Relaxed crystal structures

MnAm2N3 (Immm), relaxed in r2SCAN:
{"group": "Immm", "cell": {"a": 3.399, "b": 3.802, "c": 12.367}, "sites": [["Mn", "2a", 0, 0, 0], ["Am", "4i", 0, 0, 0.3533], ["N", "2d", 0.5, 0, 0.5], ["N", "4i", 0, 0, 0.1623]]}

Nd2MnN3 (Immm), relaxed in r2SCAN:
{"group": "Immm", "cell": {"a": 3.519, "b": 3.845, "c": 12.741}, "sites": [["Mn", "2a", 0, 0, 0], ["Nd", "4i", 0, 0, 0.3501], ["N", "2d", 0.5, 0, 0.5], ["N", "4i", 0, 0, 0.1587]]}
